Relaxed structures from a DFT study of Nb on Mo's site beside an adatom of H in free-standing monolayer 2H-MoSe2

They can include metastable forms and reference structures, such as a clean host or a free molecule. Learned potentials proposed many of the starting structures, and made any amorphous part.

A slab (HMo35NbSe72, charge +2, net moment 2 μB), relaxed in r2SCAN+rVV10:
109
Lattice="19.822 0 0 -9.911 17.1663 0 0 0 19" pbc="T T F"
Se 0.003 1.956 7.146
Se -8.216 16.191 7.146
Se 3.307 1.907 7.168
Se 6.61 1.907 7.159
Se 9.91 1.907 7.159
Se 13.211 1.907 7.171
Se 16.51 1.916 7.177
Se -1.658 4.78 7.164
Se 1.658 4.78 7.163
Se 4.958 4.769 7.159
Se 8.259 4.767 7.156
Se 11.56 4.768 7.161
Se 14.861 4.769 7.164
Se -3.305 7.632 7.159
Se 0.001 7.632 7.158
Se 3.304 7.632 7.155
Se 6.607 7.627 7.159
Se 9.911 7.626 7.16
Se 13.213 7.628 7.156
Se -4.952 10.487 7.159
Se -1.65 10.49 7.155
Se 1.653 10.491 7.158
Se 4.954 10.484 7.162
Se 8.258 10.485 7.171
Se 11.563 10.484 7.163
Se -6.6 13.341 7.167
Se -3.3 13.349 7.158
Se 6.598 13.333 7.165
Se 9.916 13.339 7.175
Se 0.002 13.351 7.158
Se 3.306 13.352 7.17
Se -4.941 16.21 7.163
Se -1.647 16.21 7.155
Se 1.648 16.214 7.163
Se 4.934 16.213 7.165
Se 8.231 16.197 7.238
Nb 0.083 0.046 8.846
Mo 9.906 0 8.82
Mo -1.661 2.885 8.834
Mo 1.663 2.883 8.829
Mo 4.96 2.862 8.821
Mo 8.261 2.863 8.818
Mo 11.556 2.862 8.823
Mo 14.86 2.87 8.833
Mo -0.001 5.73 8.822
Mo 3.309 5.734 8.819
Mo 6.611 5.721 8.818
Mo 9.907 5.72 8.819
Mo 13.212 5.726 8.821
Mo 16.512 5.729 8.823
Mo -1.651 8.587 8.818
Mo 1.654 8.585 8.819
Mo 4.953 8.578 8.82
Mo 8.258 8.575 8.823
Mo 11.565 8.577 8.821
Mo 14.863 8.581 8.819
Mo -3.298 11.442 8.818
Mo 0 11.443 8.818
Mo 3.304 11.437 8.823
Mo 6.596 11.434 8.832
Mo 9.917 11.434 8.831
Mo 13.219 11.433 8.824
Mo -8.246 14.286 8.834
Mo -4.947 14.3 8.823
Mo -1.648 14.304 8.819
Mo 1.647 14.307 8.823
Mo 4.958 14.307 8.833
Mo -6.583 17.163 8.83
Mo -3.289 17.164 8.819
Mo 3.291 17.161 8.833
Mo 16.429 0.028 8.85
Mo 8.243 14.213 8.85
Se 8.226 16.193 10.386
Se 3.314 1.913 10.484
Se 6.613 1.908 10.479
Se 9.906 1.908 10.481
Se 13.2 1.914 10.488
Se 16.505 1.94 10.501
Se 0.011 1.981 10.524
Se -1.657 4.793 10.489
Se 1.662 4.79 10.483
Se 4.96 4.771 10.479
Se 8.259 4.767 10.481
Se 11.558 4.771 10.48
Se 14.858 4.782 10.486
Se -3.304 7.637 10.48
Se 0.001 7.637 10.48
Se 3.303 7.632 10.483
Se 6.606 7.623 10.481
Se 9.912 7.623 10.481
Se 13.214 7.629 10.483
Se -4.948 10.485 10.481
Se -1.649 10.491 10.48
Se 1.649 10.49 10.48
Se 4.946 10.475 10.487
Se 8.257 10.473 10.486
Se 11.571 10.475 10.486
Se -6.589 13.334 10.487
Se -3.296 13.347 10.481
Se -0.001 13.348 10.481
Se 3.295 13.345 10.482
Se 6.579 13.312 10.509
Se 9.933 13.321 10.502
Se -8.189 16.185 10.526
Se -4.93 16.21 10.484
Se -1.648 16.209 10.483
Se 1.634 16.21 10.486
Se 4.908 16.205 10.511
H 8.081 16.111 11.854

A slab (HMo35NbSe72, charge +2, net moment 2 μB), relaxed in r2SCAN+rVV10:
109
Lattice="19.822 0 0 -9.911 17.1663 0 0 0 19" pbc="T T F"
Se 6.609 1.908 7.735
Se 9.915 1.909 7.739
Se 1.655 4.782 7.74
Se 4.957 4.769 7.736
Se 8.26 4.768 7.735
Se 11.563 4.764 7.74
Se -3.304 7.63 7.737
Se 0.001 7.633 7.738
Se 3.307 7.634 7.737
Se 6.607 7.63 7.735
Se 9.909 7.628 7.737
Se 13.215 7.626 7.736
Se -4.954 10.487 7.734
Se -1.649 10.491 7.734
Se 1.654 10.492 7.737
Se 4.957 10.491 7.748
Se 11.56 10.487 7.741
Se -6.605 13.343 7.743
Se -3.301 13.35 7.735
Se 0.005 13.352 7.739
Se -8.236 16.196 7.747
Se -4.943 16.209 7.734
Se -1.647 16.212 7.735
Se -0.005 1.945 7.751
Se 3.298 1.908 7.751
Se 13.219 1.904 7.76
Se 16.521 1.89 7.806
Se -1.656 4.777 7.752
Se 14.866 4.763 7.752
Se 8.255 10.49 7.75
Se 6.604 13.348 7.775
Se 3.309 13.351 7.756
Se 9.901 13.353 7.77
Se 1.655 16.213 7.75
Se 4.958 16.214 7.802
Se 8.22 16.19 7.792
Nb 0.002 0.012 9.445
Mo 6.614 0 9.395
Mo 9.907 0.002 9.401
Mo 13.192 0.004 9.431
Mo -1.652 2.892 9.432
Mo 1.665 2.895 9.415
Mo 4.959 2.862 9.399
Mo 8.259 2.86 9.396
Mo 11.56 2.862 9.408
Mo 14.853 2.869 9.43
Mo -3.305 5.734 9.408
Mo 0.003 5.732 9.405
Mo 3.308 5.729 9.399
Mo 6.608 5.724 9.396
Mo 9.911 5.721 9.396
Mo 13.209 5.723 9.402
Mo -4.955 8.583 9.396
Mo -1.652 8.587 9.397
Mo 1.653 8.587 9.398
Mo 4.958 8.58 9.401
Mo 8.257 8.576 9.401
Mo 11.564 8.578 9.397
Mo -6.602 11.434 9.399
Mo -3.301 11.442 9.394
Mo 0.001 11.444 9.397
Mo 3.3 11.437 9.408
Mo 6.602 11.433 9.421
Mo 9.913 11.432 9.411
Mo -8.244 14.282 9.418
Mo -4.949 14.303 9.399
Mo -1.65 14.304 9.396
Mo 1.648 14.302 9.409
Mo 4.946 14.289 9.438
Mo -6.572 17.16 9.408
Mo 8.247 14.269 9.454
Mo 6.595 17.152 9.494
Se 3.314 1.911 11.062
Se 6.611 1.908 11.057
Se 9.903 1.91 11.062
Se 13.194 1.919 11.086
Se 0.016 1.972 11.112
Se 16.514 1.98 11.097
Se -1.651 4.806 11.077
Se 1.663 4.795 11.071
Se 4.96 4.771 11.058
Se 8.259 4.768 11.055
Se 11.556 4.773 11.062
Se 14.857 4.792 11.072
Se -3.304 7.642 11.062
Se 0.001 7.641 11.06
Se 3.305 7.633 11.06
Se 6.607 7.623 11.062
Se 9.912 7.624 11.058
Se 13.214 7.631 11.058
Se -4.949 10.487 11.058
Se -1.651 10.492 11.057
Se 1.645 10.486 11.063
Se 4.947 10.475 11.071
Se 8.262 10.472 11.07
Se 11.572 10.476 11.062
Se -6.587 13.333 11.067
Se -3.298 13.347 11.057
Se -0.007 13.346 11.062
Se 3.281 13.329 11.08
Se 6.589 13.315 11.103
Se 9.935 13.314 11.085
Se -8.191 16.188 11.098
Se -4.93 16.207 11.065
Se -1.653 16.21 11.058
Se 1.62 16.207 11.075
Se 4.856 16.171 11.114
Se 8.378 16.108 11.214
H 6.862 16.822 11.266

A slab (HMo35NbSe72, charge +2), relaxed in r2SCAN+rVV10:
109
Lattice="19.822 0 0 -9.911 17.1663 0 0 0 19" pbc="T T F"
Se -0.01 1.943 7.745
Se 3.302 1.913 7.748
Se 6.613 1.903 7.734
Se 9.911 1.905 7.744
Se 1.658 4.774 7.746
Se 4.953 4.766 7.74
Se 8.261 4.77 7.736
Se 11.565 4.76 7.741
Se -3.301 7.626 7.739
Se -0.002 7.631 7.738
Se 3.307 7.637 7.735
Se 6.61 7.625 7.739
Se 9.905 7.625 7.738
Se 13.215 7.628 7.739
Se -4.956 10.486 7.736
Se -1.648 10.494 7.735
Se 1.658 10.488 7.74
Se 4.954 10.488 7.749
Se 11.564 10.483 7.741
Se -6.606 13.347 7.749
Se -3.296 13.346 7.733
Se 0.003 13.351 7.743
Se -8.236 16.192 7.744
Se -4.952 16.21 7.743
Se -1.645 16.214 7.736
Se 13.221 1.905 7.764
Se 16.526 1.886 7.809
Se -1.655 4.782 7.75
Se 14.863 4.76 7.752
Se 8.256 10.492 7.752
Se 6.607 13.346 7.78
Se 9.897 13.349 7.769
Se 3.31 13.354 7.758
Se 1.659 16.21 7.752
Se 4.955 16.211 7.802
Se 8.222 16.195 7.801
Nb 0.018 0.02 9.445
Mo 3.32 0.006 9.409
Mo 13.194 0.004 9.434
Mo -1.647 2.9 9.431
Mo 1.663 2.874 9.415
Mo 4.967 2.855 9.4
Mo 8.256 2.865 9.398
Mo 11.557 2.859 9.41
Mo 14.861 2.869 9.432
Mo 0.004 5.732 9.405
Mo 3.308 5.739 9.4
Mo 6.606 5.717 9.397
Mo 9.915 5.717 9.398
Mo 13.209 5.725 9.403
Mo 16.512 5.727 9.409
Mo -4.95 8.581 9.398
Mo -1.652 8.592 9.398
Mo 1.651 8.58 9.399
Mo 4.959 8.577 9.402
Mo 8.257 8.58 9.403
Mo 11.558 8.574 9.398
Mo -6.604 11.436 9.401
Mo -3.304 11.44 9.396
Mo 0.005 11.439 9.399
Mo 3.301 11.442 9.41
Mo 6.599 11.428 9.423
Mo 9.919 11.43 9.413
Mo -4.938 14.295 9.4
Mo -1.654 14.308 9.398
Mo 1.648 14.3 9.412
Mo 4.95 14.289 9.442
Mo 11.567 14.282 9.42
Mo -3.295 17.164 9.398
Mo 0.002 17.162 9.404
Mo 8.254 14.268 9.458
Mo 6.586 17.146 9.496
Se 3.316 1.917 11.067
Se 6.615 1.903 11.061
Se 9.899 1.907 11.062
Se 13.197 1.921 11.087
Se 0.01 1.971 11.117
Se 16.52 1.976 11.096
Se -1.65 4.81 11.079
Se 1.665 4.787 11.065
Se 4.956 4.767 11.057
Se 8.259 4.77 11.058
Se 11.559 4.77 11.064
Se 14.854 4.79 11.075
Se -3.301 7.638 11.062
Se -0.002 7.638 11.062
Se 3.305 7.636 11.064
Se 6.61 7.619 11.061
Se 9.908 7.621 11.06
Se 13.215 7.633 11.059
Se -4.952 10.485 11.059
Se -1.651 10.494 11.059
Se 1.648 10.482 11.064
Se 4.944 10.472 11.073
Se 8.263 10.474 11.072
Se 11.575 10.472 11.064
Se -6.588 13.337 11.065
Se -3.294 13.343 11.062
Se -0.01 13.344 11.062
Se 3.282 13.331 11.083
Se 6.594 13.312 11.105
Se 9.931 13.309 11.091
Se -8.191 16.184 11.104
Se -4.938 16.208 11.059
Se -1.652 16.212 11.062
Se 1.624 16.204 11.079
Se 4.852 16.167 11.12
Se 8.384 16.113 11.212
H 6.865 16.811 11.267

A slab (HMo35NbSe72, charge +2), relaxed in r2SCAN+rVV10:
109
Lattice="19.822 0 0 -9.911 17.1663 0 0 0 19" pbc="T T F"
Se 3.295 1.91 7.749
Se 6.61 1.914 7.72
Se 9.913 1.906 7.711
Se 13.213 1.913 7.72
Se 16.528 1.913 7.749
Se -1.659 4.77 7.738
Se 1.66 4.772 7.737
Se 4.958 4.763 7.723
Se 8.257 4.772 7.711
Se 11.566 4.773 7.711
Se 14.867 4.763 7.723
Se -3.301 7.632 7.714
Se 0.002 7.618 7.723
Se 3.301 7.63 7.714
Se 6.612 7.633 7.711
Se 9.913 7.627 7.708
Se 13.211 7.631 7.71
Se -4.951 10.485 7.707
Se -1.654 10.489 7.71
Se 1.655 10.491 7.711
Se 4.955 10.485 7.708
Se 8.257 10.493 7.713
Se 11.566 10.494 7.713
Se -6.608 13.349 7.724
Se 0.002 13.347 7.708
Se -3.298 13.354 7.711
Se 3.3 13.353 7.711
Se 6.61 13.351 7.725
Se 9.913 13.353 7.73
Se -8.23 16.208 7.735
Se -4.944 16.212 7.724
Se -1.652 16.215 7.711
Se 1.653 16.216 7.711
Se 4.949 16.212 7.725
Se 8.231 16.207 7.736
Se 0.002 1.947 7.763
Mo 3.339 0 9.402
Mo 6.616 0.005 9.378
Mo 13.208 0.003 9.379
Mo 16.488 0.005 9.403
Mo 1.675 2.892 9.424
Mo 4.962 2.858 9.391
Mo 8.268 2.866 9.374
Mo 11.557 2.868 9.374
Mo 14.859 2.859 9.392
Mo 18.149 2.889 9.425
Mo 0 5.721 9.395
Mo 3.317 5.735 9.385
Mo 6.609 5.729 9.375
Mo 9.911 5.72 9.37
Mo 13.216 5.727 9.375
Mo 16.507 5.738 9.385
Mo -4.956 8.581 9.371
Mo -1.648 8.586 9.375
Mo 1.651 8.588 9.375
Mo 4.955 8.58 9.371
Mo 8.267 8.585 9.37
Mo 11.559 8.586 9.37
Mo -6.594 11.435 9.374
Mo -3.305 11.446 9.37
Mo 0 11.44 9.369
Mo 3.308 11.444 9.371
Mo 6.598 11.437 9.374
Mo 9.91 11.436 9.379
Mo -4.945 14.299 9.38
Mo -1.642 14.305 9.371
Mo 1.646 14.307 9.371
Mo 4.944 14.298 9.38
Mo 8.259 14.29 9.396
Mo 11.567 14.291 9.396
Nb -9.911 17.164 9.434
Mo 0 17.163 9.372
Se 6.627 1.912 11.041
Se 9.913 1.905 11.034
Se 13.196 1.91 11.041
Se 4.97 4.775 11.043
Se 8.261 4.774 11.033
Se 11.562 4.775 11.033
Se 14.855 4.775 11.043
Se -3.306 7.647 11.039
Se 0.002 7.64 11.041
Se 3.307 7.645 11.039
Se 6.614 7.636 11.032
Se 9.913 7.627 11.031
Se 13.209 7.635 11.032
Se -4.948 10.484 11.034
Se -1.653 10.495 11.032
Se 1.654 10.496 11.032
Se 4.952 10.484 11.034
Se 8.253 10.485 11.035
Se 11.569 10.487 11.034
Se -6.592 13.33 11.04
Se -3.29 13.349 11.035
Se 0.002 13.346 11.032
Se 3.291 13.347 11.035
Se 6.594 13.332 11.04
Se -4.92 16.201 11.049
Se -1.645 16.211 11.034
Se 1.646 16.212 11.035
Se 4.924 16.202 11.049
Se 3.329 1.911 11.067
Se 16.493 1.914 11.069
Se -1.678 4.815 11.064
Se 1.678 4.816 11.065
Se 9.914 13.331 11.051
Se -8.167 16.164 11.088
Se 8.17 16.162 11.088
Se 0.001 2.106 11.173
H -0.002 0.458 11.293

A slab (HMo35NbSe72, charge +1, net moment 1 μB), relaxed in r2SCAN+rVV10:
109
Lattice="19.822 0 0 -9.911 17.1663 0 0 0 19" pbc="T T F"
Se 0.004 1.958 7.15
Se -8.212 16.189 7.149
Se 3.309 1.91 7.177
Se 6.611 1.906 7.167
Se 9.908 1.908 7.168
Se 13.212 1.909 7.179
Se 16.509 1.915 7.183
Se -1.655 4.78 7.174
Se 1.659 4.779 7.172
Se 4.956 4.77 7.167
Se 8.261 4.769 7.165
Se 11.561 4.766 7.168
Se 14.86 4.772 7.171
Se -3.304 7.631 7.167
Se -0.001 7.634 7.165
Se 3.306 7.635 7.163
Se 6.608 7.625 7.168
Se 9.909 7.627 7.168
Se 13.216 7.629 7.167
Se -4.954 10.488 7.167
Se -1.648 10.492 7.164
Se 1.653 10.489 7.167
Se 4.952 10.484 7.169
Se 8.26 10.486 7.179
Se 11.564 10.481 7.172
Se -6.599 13.342 7.175
Se -3.299 13.347 7.165
Se 6.598 13.329 7.173
Se 9.914 13.338 7.182
Se 0 13.351 7.167
Se 3.306 13.352 7.177
Se -4.942 16.212 7.172
Se -1.645 16.211 7.164
Se 1.646 16.211 7.169
Se 4.932 16.213 7.173
Se 8.234 16.197 7.235
Nb 0.083 0.046 8.845
Mo 3.325 -0.001 8.835
Mo 9.91 0 8.827
Mo -1.662 2.881 8.839
Mo 1.663 2.879 8.835
Mo 4.964 2.864 8.828
Mo 8.258 2.864 8.826
Mo 11.556 2.861 8.83
Mo 14.863 2.873 8.838
Mo 0.002 5.734 8.829
Mo 3.309 5.736 8.826
Mo 6.61 5.718 8.826
Mo 9.911 5.721 8.826
Mo 13.209 5.725 8.828
Mo 16.512 5.729 8.83
Mo -4.953 8.583 8.826
Mo -1.652 8.588 8.825
Mo 1.653 8.582 8.825
Mo 4.955 8.58 8.827
Mo 8.257 8.576 8.83
Mo 11.563 8.575 8.828
Mo -3.299 11.44 8.825
Mo 0.002 11.444 8.825
Mo 3.302 11.439 8.829
Mo 6.594 11.428 8.838
Mo 9.921 11.433 8.838
Mo 13.218 11.434 8.83
Mo -8.248 14.286 8.84
Mo -4.942 14.3 8.829
Mo -1.651 14.305 8.825
Mo 1.647 14.304 8.829
Mo 4.958 14.306 8.838
Mo -3.288 17.163 8.826
Mo 3.285 17.162 8.838
Mo 16.433 0.026 8.852
Mo 8.242 14.217 8.853
Se 8.231 16.195 10.384
Se 3.317 1.914 10.488
Se 6.613 1.906 10.486
Se 9.904 1.908 10.486
Se 13.202 1.914 10.491
Se 16.504 1.937 10.503
Se 0.01 1.978 10.528
Se -1.655 4.791 10.491
Se 1.663 4.788 10.487
Se 4.958 4.772 10.485
Se 8.26 4.768 10.486
Se 11.559 4.769 10.487
Se 14.857 4.783 10.491
Se -3.303 7.635 10.486
Se -0.001 7.638 10.487
Se 3.305 7.635 10.488
Se 6.606 7.622 10.486
Se 9.91 7.624 10.487
Se 13.217 7.63 10.487
Se -4.949 10.487 10.487
Se -1.648 10.492 10.485
Se 1.649 10.488 10.486
Se 4.943 10.476 10.493
Se 8.259 10.475 10.491
Se 11.572 10.473 10.492
Se -6.589 13.337 10.49
Se -3.295 13.345 10.487
Se -0.003 13.349 10.486
Se 3.297 13.346 10.487
Se 6.58 13.311 10.511
Se 9.93 13.322 10.504
Se -8.192 16.185 10.529
Se -4.932 16.21 10.487
Se -1.646 16.21 10.488
Se 1.634 16.208 10.492
Se 4.908 16.207 10.512
H 8.071 16.104 11.851

A slab (HMo35NbSe72, charge +1, net moment 1 μB), relaxed in r2SCAN+rVV10:
109
Lattice="19.822 0 0 -9.911 17.1663 0 0 0 19" pbc="T T F"
Se 6.61 1.91 7.74
Se 9.917 1.907 7.744
Se 1.657 4.785 7.742
Se 4.959 4.767 7.742
Se 8.259 4.767 7.742
Se 11.564 4.765 7.746
Se -3.303 7.631 7.743
Se 0.003 7.631 7.744
Se 3.306 7.632 7.743
Se 6.609 7.631 7.741
Se 9.911 7.626 7.742
Se 13.214 7.625 7.742
Se -4.951 10.485 7.738
Se -1.65 10.49 7.741
Se 1.655 10.492 7.742
Se 11.562 10.489 7.748
Se -3.3 13.35 7.741
Se 0.007 13.35 7.744
Se -4.939 16.206 7.737
Se -1.648 16.211 7.742
Se -0.002 1.943 7.759
Se 3.297 1.906 7.759
Se 13.218 1.903 7.765
Se 16.523 1.891 7.812
Se -1.656 4.776 7.756
Se 14.869 4.76 7.759
Se 4.959 10.489 7.753
Se 8.254 10.488 7.754
Se -6.608 13.343 7.752
Se 3.307 13.349 7.761
Se 6.607 13.35 7.782
Se 9.903 13.35 7.775
Se -8.233 16.199 7.751
Se 1.655 16.213 7.756
Se 4.96 16.213 7.808
Se 8.22 16.19 7.792
Nb -0.001 0.002 9.448
Mo 6.612 0.002 9.4
Mo 9.907 0.001 9.405
Mo 13.195 0.003 9.434
Mo -1.65 2.893 9.436
Mo 1.665 2.905 9.418
Mo 4.96 2.86 9.402
Mo 8.262 2.857 9.4
Mo 11.559 2.863 9.412
Mo 14.853 2.865 9.434
Mo -3.304 5.736 9.412
Mo 0.004 5.728 9.409
Mo 3.309 5.726 9.403
Mo 6.607 5.726 9.4
Mo 9.91 5.72 9.401
Mo 13.213 5.723 9.406
Mo -4.955 8.582 9.4
Mo -1.65 8.584 9.401
Mo 1.654 8.588 9.401
Mo 4.957 8.578 9.404
Mo 8.26 8.576 9.405
Mo 11.563 8.578 9.401
Mo -6.595 11.433 9.404
Mo -3.303 11.443 9.398
Mo 0.002 11.442 9.401
Mo 3.301 11.436 9.411
Mo 6.604 11.433 9.424
Mo 9.909 11.428 9.415
Mo -8.25 14.287 9.422
Mo -4.949 14.303 9.403
Mo -1.646 14.301 9.4
Mo 1.648 14.302 9.413
Mo 4.944 14.287 9.44
Mo -6.564 17.153 9.412
Mo 8.255 14.276 9.457
Mo 6.6 17.152 9.496
Se 3.312 1.909 11.061
Se 6.612 1.909 11.06
Se 9.905 1.908 11.065
Se 13.193 1.917 11.089
Se 0.02 1.97 11.111
Se 16.517 1.982 11.098
Se -1.65 4.805 11.08
Se 1.664 4.798 11.076
Se 4.962 4.769 11.06
Se 8.258 4.767 11.057
Se 11.557 4.774 11.065
Se 14.859 4.79 11.074
Se -3.304 7.643 11.065
Se 0.003 7.639 11.061
Se 3.304 7.631 11.061
Se 6.609 7.625 11.063
Se 9.913 7.623 11.061
Se 13.213 7.631 11.061
Se -4.947 10.485 11.062
Se -1.652 10.491 11.058
Se 1.646 10.486 11.065
Se 4.948 10.473 11.072
Se 8.26 10.47 11.074
Se 11.573 10.478 11.063
Se -6.59 13.334 11.067
Se -3.297 13.347 11.059
Se -0.005 13.344 11.064
Se 3.281 13.328 11.082
Se 6.593 13.317 11.101
Se 9.936 13.312 11.087
Se -8.189 16.192 11.101
Se -4.926 16.204 11.07
Se -1.654 16.209 11.059
Se 1.621 16.207 11.076
Se 4.86 16.169 11.113
Se 8.378 16.108 11.218
H 6.872 16.852 11.263

A slab (HMo35NbSe72, charge +1, net moment 1 μB), relaxed in r2SCAN+rVV10:
109
Lattice="19.822 0 0 -9.911 17.1663 0 0 0 19" pbc="T T F"
Se 6.609 1.911 7.725
Se 9.911 1.907 7.717
Se 13.215 1.912 7.725
Se -1.657 4.77 7.741
Se 1.659 4.769 7.742
Se 4.957 4.765 7.728
Se 8.259 4.771 7.717
Se 11.565 4.77 7.717
Se 14.866 4.765 7.728
Se -3.302 7.63 7.719
Se 0 7.621 7.727
Se 3.303 7.631 7.719
Se 6.61 7.63 7.716
Se 9.911 7.628 7.714
Se 13.213 7.631 7.716
Se -4.953 10.487 7.714
Se -1.652 10.489 7.716
Se 1.653 10.489 7.716
Se 4.953 10.487 7.713
Se 8.259 10.493 7.719
Se 11.564 10.492 7.718
Se -6.606 13.349 7.729
Se 0 13.348 7.714
Se 6.607 13.348 7.728
Se -3.3 13.352 7.717
Se 3.302 13.352 7.717
Se 9.911 13.355 7.736
Se -8.231 16.204 7.739
Se -4.947 16.213 7.73
Se -1.65 16.214 7.717
Se 1.652 16.214 7.717
Se 4.947 16.213 7.73
Se 8.232 16.204 7.739
Se 0 1.948 7.761
Se 3.298 1.91 7.753
Se 16.525 1.909 7.753
Nb 0.001 0.001 9.434
Mo 3.333 0.002 9.406
Mo 6.618 0.002 9.382
Mo 13.205 0.002 9.382
Mo 16.488 0 9.405
Mo 1.673 2.886 9.424
Mo 4.964 2.862 9.394
Mo 8.265 2.865 9.378
Mo 11.558 2.865 9.377
Mo 14.86 2.862 9.394
Mo 18.15 2.887 9.424
Mo 0.001 5.723 9.396
Mo 3.315 5.736 9.388
Mo 6.61 5.726 9.378
Mo 9.912 5.722 9.374
Mo 13.213 5.727 9.378
Mo 16.508 5.735 9.388
Mo -4.955 8.582 9.375
Mo -1.651 8.586 9.379
Mo 1.652 8.585 9.379
Mo 4.957 8.583 9.375
Mo 8.263 8.584 9.374
Mo 11.56 8.583 9.374
Mo -6.598 11.435 9.378
Mo -3.303 11.443 9.374
Mo 0.001 11.441 9.373
Mo 3.304 11.444 9.374
Mo 6.599 11.435 9.378
Mo 9.912 11.438 9.383
Mo -4.945 14.299 9.384
Mo -1.646 14.305 9.375
Mo 1.647 14.304 9.375
Mo 4.947 14.3 9.383
Mo 8.253 14.288 9.399
Mo 11.57 14.288 9.399
Mo 0.001 17.164 9.375
Se 6.625 1.909 11.043
Se 9.911 1.906 11.035
Se 13.199 1.91 11.043
Se 4.968 4.777 11.044
Se 8.263 4.773 11.035
Se 11.561 4.773 11.035
Se 14.854 4.777 11.044
Se -3.307 7.644 11.041
Se 0 7.64 11.042
Se 3.308 7.645 11.041
Se 6.612 7.634 11.034
Se 9.911 7.628 11.033
Se 13.211 7.634 11.034
Se -4.95 10.485 11.036
Se -1.651 10.494 11.034
Se 1.653 10.493 11.034
Se 4.95 10.485 11.036
Se 8.256 10.485 11.036
Se 11.568 10.485 11.036
Se -6.591 13.33 11.043
Se -3.292 13.346 11.037
Se 0 13.347 11.034
Se 3.293 13.347 11.037
Se 6.592 13.329 11.043
Se -1.643 16.21 11.037
Se 1.645 16.209 11.037
Se 3.331 1.912 11.067
Se 16.493 1.911 11.067
Se -1.674 4.812 11.064
Se 1.676 4.812 11.063
Se 9.911 13.333 11.052
Se -8.17 16.16 11.089
Se -4.923 16.203 11.05
Se 4.923 16.203 11.05
Se 8.171 16.161 11.089
Se 0 2.1 11.168
H 0.003 0.441 11.287

A slab (HMo35NbSe72), relaxed in r2SCAN+rVV10:
109
Lattice="19.822 0 0 -9.911 17.1663 0 0 0 19" pbc="T T F"
Se 6.607 1.909 7.727
Se 9.912 1.908 7.72
Se 13.217 1.909 7.728
Se -1.657 4.767 7.742
Se 1.658 4.767 7.742
Se 4.957 4.768 7.728
Se 8.26 4.769 7.719
Se 11.563 4.769 7.719
Se 14.866 4.767 7.728
Se -3.304 7.63 7.72
Se 0.001 7.623 7.727
Se 3.305 7.63 7.72
Se 6.608 7.63 7.718
Se 9.911 7.63 7.716
Se 13.214 7.63 7.718
Se -4.953 10.489 7.716
Se -1.65 10.488 7.717
Se 1.651 10.488 7.718
Se 4.954 10.489 7.717
Se 8.26 10.492 7.722
Se 11.562 10.492 7.721
Se -6.604 13.347 7.729
Se 0 13.35 7.717
Se 6.604 13.347 7.73
Se -3.303 13.351 7.72
Se 3.303 13.351 7.721
Se 9.91 13.357 7.739
Se -8.233 16.201 7.74
Se -4.947 16.215 7.732
Se -1.649 16.212 7.719
Se 1.65 16.212 7.72
Se 4.948 16.214 7.734
Se 8.233 16.202 7.74
Se 0 1.947 7.755
Se 3.301 1.907 7.752
Se 16.522 1.906 7.755
Nb 0 0.006 9.43
Mo 3.331 0.001 9.404
Mo 6.62 -0.001 9.383
Mo 9.911 -0.001 9.377
Mo 13.203 -0.001 9.385
Mo 16.492 0 9.406
Mo 1.672 2.879 9.42
Mo 4.963 2.865 9.393
Mo 8.263 2.864 9.378
Mo 11.561 2.864 9.379
Mo 14.86 2.865 9.395
Mo 18.152 2.88 9.421
Mo -3.312 5.734 9.387
Mo 0 5.726 9.394
Mo 3.313 5.734 9.387
Mo 6.612 5.725 9.378
Mo 9.912 5.724 9.375
Mo 13.212 5.725 9.378
Mo -4.955 8.585 9.375
Mo -1.652 8.584 9.378
Mo 1.653 8.584 9.378
Mo 4.956 8.585 9.376
Mo 8.26 8.583 9.375
Mo 11.562 8.583 9.375
Mo -6.6 11.435 9.379
Mo -3.301 11.441 9.375
Mo 0 11.443 9.374
Mo 3.302 11.441 9.376
Mo 6.601 11.435 9.379
Mo 9.911 11.442 9.384
Mo -8.248 14.285 9.398
Mo -4.947 14.301 9.384
Mo -1.649 14.303 9.376
Mo 1.649 14.303 9.377
Mo 4.947 14.301 9.386
Mo 8.248 14.285 9.399
Se 6.621 1.908 11.041
Se 9.911 1.908 11.035
Se 13.202 1.909 11.042
Se 4.968 4.779 11.043
Se 8.264 4.772 11.034
Se 11.559 4.772 11.034
Se 14.856 4.779 11.043
Se -3.308 7.642 11.038
Se 0 7.64 11.04
Se 3.309 7.642 11.038
Se 6.61 7.632 11.033
Se 9.911 7.63 11.032
Se 13.213 7.633 11.033
Se -4.95 10.486 11.035
Se -1.65 10.492 11.033
Se 1.65 10.491 11.034
Se 4.951 10.486 11.036
Se 8.257 10.484 11.036
Se 11.566 10.485 11.035
Se -6.59 13.329 11.044
Se -3.296 13.346 11.036
Se 0 13.348 11.034
Se 3.295 13.345 11.037
Se 6.59 13.329 11.045
Se -4.925 16.206 11.048
Se -1.643 16.208 11.037
Se 1.643 16.208 11.038
Se 3.331 1.909 11.063
Se 16.493 1.91 11.064
Se -1.672 4.807 11.058
Se 1.673 4.806 11.057
Se 9.911 13.337 11.05
Se -8.174 16.16 11.085
Se 4.926 16.205 11.05
Se 8.176 16.16 11.087
Se 0 2.097 11.163
H -0.008 0.437 11.284
